Relaxed surfaces of Ag2ZnSnTe3S (Cm)

Miller indices refer to the conventional cell with roughly a = 8.6 Å, b = 8.8 Å, c = 7.7 Å, beta = 123.6°. A slab's termination, or an adsorbate's site, needn't be the most stable one. Unless it was free, the lattice is the bulk crystal's, which may come from another functional.

A (010) slab (6 Ag, 3 S, 3 Sn, 9 Te and 3 Zn atoms), relaxed in r2SCAN+rVV10 with the first 10 atoms held:
24
Lattice="7.5614 0 0 -3.0203 6.9721 0 0 0 27.0541" pbc="T T F"
Te 2.61 0.766 11.291
Te 4.88 4.252 11.482
Ag 7.557 0.006 11.625
S 6.223 0.897 13.527
Zn -1.377 3.236 13.527
Te 1.098 4.206 13.527
Sn 0.936 6.953 13.527
Ag 7.557 0.006 15.429
Te 4.88 4.252 15.572
Te 2.61 0.766 15.763
Te -2.365 6.942 7.622
Ag 1.889 2.092 8.712
Sn 5.729 4.016 8.738
S 0.77 4.321 8.888
Te 6.229 0.872 9.353
Zn 1.159 6.335 9.726
Ag 2.203 3.754 10.985
Ag 2.203 3.754 16.069
Zn 1.159 6.335 17.328
Te 6.229 0.872 17.702
S 0.77 4.321 18.166
Ag 1.889 2.092 18.342
Sn 5.729 4.016 18.316
Te -2.365 6.942 19.432

A (130) slab (8 Ag, 4 S, 4 Sn, 12 Te and 4 Zn atoms), relaxed in r2SCAN+rVV10 with the first 13 atoms held:
32
Lattice="7.5614 0 0 -0.7497 11.3006 0 0 0 24.692" pbc="T T F"
Ag 2.266 4.133 10.44
Te 3.369 8.74 10.608
Zn 0.894 7.843 10.975
Ag -0.004 0.726 11.318
Te 2.61 1.557 11.339
S 0.932 5.678 11.862
Sn 6.226 4.831 12.209
Te -0.411 9.559 12.483
Ag 4.537 8.982 13.081
Te 6.389 2.288 13.25
Zn 3.914 1.391 13.617
Ag 2.266 5.574 13.959
Te 4.88 6.405 13.981
Te 2.204 0.809 7.254
Te 1.274 3.378 7.849
Te 0.33 7.734 8.406
Ag -0.32 10.319 8.496
Zn 6.587 2.843 8.975
S 6.165 0.618 9.128
Ag 5.42 7.619 9.319
Sn 3.056 11.296 9.494
Te 4.972 4.755 9.74
S 3.171 10.524 14.509
Sn 0.867 9.607 14.951
Te 2.642 3.072 15.2
Zn 6.65 5.813 15.801
Ag 0.051 2.169 15.853
Te 1.298 7.12 16.1
Ag 4.913 11.084 16.071
Sn 4.681 2.352 17.087
Te -0.219 11.005 17.063
S 6.459 4.061 17.188

A (110) slab (12 Ag, 6 S, 6 Sn, 18 Te and 6 Zn atoms), relaxed in r2SCAN+rVV10 with the first 22 atoms held:
48
Lattice="7.5614 0 0 -3.0203 11.0427 0 0 0 30.6201" pbc="T T F"
Te 6.389 3.775 11.855
Te 1.098 9.296 11.855
Zn 3.914 3.163 12.607
Zn -1.377 8.684 12.607
Te 2.61 5.39 13.11
Te -2.681 10.912 13.11
Ag -0.004 5.17 13.911
Ag 2.266 10.691 13.911
S 3.952 1.686 14.421
S -1.338 7.207 14.421
Sn 1.685 1.108 15.131
Sn 3.956 6.629 15.131
Te 0.339 3.338 15.934
Te 2.61 8.859 15.934
Ag 5.287 2.598 16.313
Ag -0.004 8.119 16.313
Te 4.119 4.894 17.262
Te -1.172 10.415 17.262
Zn 1.643 4.282 18.013
Zn 3.914 9.803 18.013
Te 5.63 0.988 18.517
Te 0.339 6.51 18.517
Te -0.198 10.4 7.166
Te 5.104 4.593 7.469
Zn 5.628 2.372 8.414
Ag -2.277 9.874 8.748
S 0.981 6.196 8.816
Ag 2.733 4.502 8.917
S 6.229 0.364 9.028
Sn 0.797 10.874 9.591
Sn -1.147 5.63 9.736
Te 2.684 2.244 10.472
Te 4.87 7.824 10.479
Ag 0.036 1.481 10.841
Ag 2.232 6.936 10.823
Ag 5.31 6.068 19.502
Ag 2.999 0.331 19.612
S 1.889 2.685 19.667
S 3.976 8.249 19.707
Sn -0.431 2.569 20.491
Sn 1.79 7.482 20.674
Ag -2.341 9.9 21.027
Zn 5.239 0.067 21.12
Ag 3.12 4.142 21.168
Te 5.711 4.548 21.717
Te 0.279 9.59 21.806
Te 7.161 0.77 22.621
Te 2.253 6.073 22.88

A (130) slab (16 Ag, 8 S, 8 Sn, 24 Te and 8 Zn atoms), relaxed in r2SCAN+rVV10 with the first 24 atoms held:
64
Lattice="11.3255 0 0 1.0011 15.0897 0 0 0 24.9666" pbc="T T F"
Te 8.999 3.605 10.608
Te 9.499 11.15 10.608
Zn 8.268 6.134 10.975
Zn 8.768 13.679 10.975
Te 1.881 4.838 11.339
Ag 1.225 7.501 11.318
Te 2.382 12.383 11.339
Ag 1.725 15.046 11.318
S 6.105 6.239 11.862
S 6.605 13.784 11.862
Sn 4.909 1.012 12.209
Sn 5.41 8.557 12.209
Te 10.066 7.322 12.483
Te 10.566 14.867 12.483
Ag 9.162 2.423 13.081
Ag 9.663 9.968 13.081
Te 2.361 1.018 13.25
Te 2.861 8.563 13.25
Zn 1.63 3.547 13.617
Zn 2.13 11.092 13.617
Te 6.568 2.251 13.981
Ag 5.912 4.915 13.959
Te 7.069 9.796 13.981
Ag 6.413 12.459 13.959
Te 0.936 5.426 7.339
Te 3.641 6.104 7.652
Te 5.472 13.974 7.971
Te 8.293 14.379 8.324
Te 8.175 6.665 8.404
Ag 10.697 7.509 8.665
Zn 3.201 0.89 8.96
S 0.907 1.274 9.008
Zn 3.333 8.329 8.964
Sn 12.018 11.542 9.18
S 1.213 9.017 9.262
Ag 8.239 9.16 9.328
Ag 7.46 1.725 9.398
Sn 0.304 3.67 9.478
Ag 9.847 0.386 9.554
Te 5.4 9.775 9.72
Te 4.924 2.613 9.909
Ag 4.376 5.468 10.223
Ag 4.907 12.556 10.287
S 11.321 11.211 14.517
S 10.794 3.661 14.604
Sn 10.035 6.003 14.916
Sn 10.582 13.539 15.038
Te 3.915 12.155 15.248
Te 3.361 4.751 15.322
Ag 3.128 14.763 15.692
Ag 2.771 7.493 15.876
Zn 6.321 8.18 15.851
Ag 9.464 2.094 16.09
Te 7.512 5.892 16.086
Ag 11.692 9.447 16.097
Te 8.129 12.912 16.159
Sn 4.989 2.721 16.356
Te 11.989 15.002 16.828
Zn 6.305 0.053 17.035
Te 11.583 6.988 16.992
S 4.068 0.613 17.077
Sn 3.004 10.302 17.177
S 4.652 8.451 17.323
Te 7.36 2.311 17.825

A (130) slab (12 Ag, 6 S, 6 Sn, 18 Te and 6 Zn atoms), relaxed in r2SCAN+rVV10 with the first 18 atoms held:
48
Lattice="7.5614 0 0 -0.7497 11.3006 0 0 0 29.9753" pbc="T T F"
Sn 6.226 4.831 12.209
Te -0.411 9.559 12.483
Ag 4.537 8.982 13.081
Te 6.389 2.288 13.25
Zn 3.914 1.391 13.617
Ag 2.266 5.574 13.959
Te 4.88 6.405 13.981
S 3.203 10.527 14.503
Sn 0.936 9.68 14.85
Te 2.61 3.107 15.125
Ag -0.004 2.529 15.723
Te 1.098 7.137 15.891
Zn 6.184 6.24 16.259
Ag 4.537 10.422 16.601
Te -0.411 11.253 16.623
S 6.223 4.075 17.145
Sn 3.956 3.227 17.492
Te 4.88 7.955 17.767
Te 2.068 0.77 7.382
Te 1.204 3.394 7.805
Te 0.227 7.773 8.194
Ag -0.553 10.324 8.581
Zn 6.503 2.959 8.945
S 5.987 0.747 9.068
Ag 5.367 7.929 9.26
Sn 3.661 0.154 9.658
Te 4.982 4.92 9.73
Ag 2.325 4.201 10.247
Te 3.268 8.865 10.607
Zn 0.738 7.783 10.721
Ag 7.394 0.678 11.182
Te 2.445 1.734 11.511
S 0.958 5.671 11.794
Ag 2.264 7.359 18.424
Te 4.121 0.665 18.604
Zn 0.806 11.188 18.923
Te 2.56 4.748 19.334
Ag -0.193 3.944 19.387
S 0.848 8.965 19.744
Sn 6.146 8.009 20.24
Te 0.33 1.479 20.575
Zn 4.348 4.213 21.132
Ag 5.294 0.582 21.196
Ag 2.608 9.442 21.302
Te 6.544 5.557 21.47
Te 5.014 9.39 22.342
Sn 2.439 0.742 22.413
S 4.182 2.481 22.559
